Relaxed crystal structures

MgIn2SnN4 (Pmn21), relaxed in r2SCAN:
{"group": "Pmn2_1", "cell": {"a": 6.987, "b": 6.024, "c": 5.606}, "sites": [["In", "4b", 0.2509, 0.3308, 0], ["Mg", "2a", 0, 0.8354, -0.0009], ["Sn", "2a", 0, 0.1662, 0.5013], ["N", "2a", 0, 0.1622, 0.8711], ["N", "2a", 0, 0.8448, 0.3732], ["N", "4b", 0.2474, 0.3254, 0.3882]]}

InGaAsP (I212121), relaxed in r2SCAN:
{"group": "I2_12_12_1", "cell": {"a": 5.789, "b": 5.794, "c": 11.497}, "sites": [["Ga", "4c", 0, 0.25, 0.38], ["In", "4c", 0, 0.25, 0.8782], ["As", "4a", 0.223, 0, 0.25], ["P", "4b", 0.25, 0.526, 0]]}

In2SeS (R3m), relaxed in r2SCAN:
{"group": "R3m", "cell": {"a": 3.967, "c": 25.627}, "sites": [["In", "3a", 0, 0, 0], ["In", "3a", 0, 0, 0.1093], ["Se", "3a", 0, 0, 0.8265], ["S", "3a", 0, 0, 0.623]]}

In2SeS (R3m), relaxed in HSEsol:
{"group": "R3m", "cell": {"a": 3.918, "c": 25.19}, "sites": [["In", "3a", 0, 0, 0], ["In", "3a", 0, 0, 0.1099], ["Se", "3a", 0, 0, 0.8278], ["S", "3a", 0, 0, 0.6225]]}

InGaTeSe (R3m), relaxed in r2SCAN:
{"group": "R3m", "cell": {"a": 4.068, "c": 26.198}, "sites": [["Ga", "3a", 0, 0, 0], ["In", "3a", 0, 0, 0.1], ["Se", "3a", 0, 0, 0.8144], ["Te", "3a", 0, 0, 0.6184]]}

InGeAsS (R3m), relaxed in r2SCAN:
{"group": "R3m", "cell": {"a": 3.823, "c": 25.029}, "sites": [["In", "3a", 0, 0, 0], ["Ge", "3a", 0, 0, 0.1054], ["As", "3a", 0, 0, 0.8165], ["S", "3a", 0, 0, 0.6188]]}

InAlTe2 (R3m), relaxed in r2SCAN:
{"group": "R3m", "cell": {"a": 4.21, "c": 27.319}, "sites": [["Al", "3a", 0, 0, 0], ["In", "3a", 0, 0, 0.0975], ["Te", "3a", 0, 0, 0.8172], ["Te", "3a", 0, 0, 0.6227]]}

In3GaTeSe3 (R3m), relaxed in r2SCAN:
{"group": "R3m", "cell": {"a": 4.057, "c": 52.282}, "sites": [["Ga", "3a", 0, 0, 0], ["In", "3a", 0, 0, 0.0501], ["In", "3a", 0, 0, 0.4958], ["In", "3a", 0, 0, 0.5493], ["Te", "3a", 0, 0, 0.309], ["Se", "3a", 0, 0, 0.4074], ["Se", "3a", 0, 0, 0.8053], ["Se", "3a", 0, 0, 0.9067]]}

In7GaSe8 (R3m), relaxed in r2SCAN:
{"group": "R3m", "cell": {"a": 8.019, "c": 25.961}, "sites": [["Ga", "3a", 0, 0, 0.001], ["In", "9b", 0.5024, 0.4976, 0.0027], ["In", "3a", 0, 0, 0.1032], ["In", "9b", 0.5013, 0.4987, 0.1101], ["Se", "3a", 0, 0, 0.827], ["Se", "9b", 0.4969, 0.5031, 0.8232], ["Se", "3a", 0, 0, 0.618], ["Se", "9b", 0.4923, 0.5077, 0.6235]]}

In7GaSe8 (P63mc), relaxed in r2SCAN:
{"group": "P6_3mc", "cell": {"a": 8.018, "c": 17.382}, "sites": [["Ga", "2b", "1/3", "2/3", 0.1671], ["In", "6c", 0.8309, 0.1691, 0.1696], ["In", "2b", "1/3", "2/3", 0.3201], ["In", "6c", 0.832, 0.168, 0.3299], ["Se", "2b", "1/3", "2/3", 0.905], ["Se", "6c", 0.1695, 0.8305, 0.3995], ["Se", "2b", "1/3", "2/3", 0.593], ["Se", "6c", 0.1743, 0.8257, 0.1011]]}
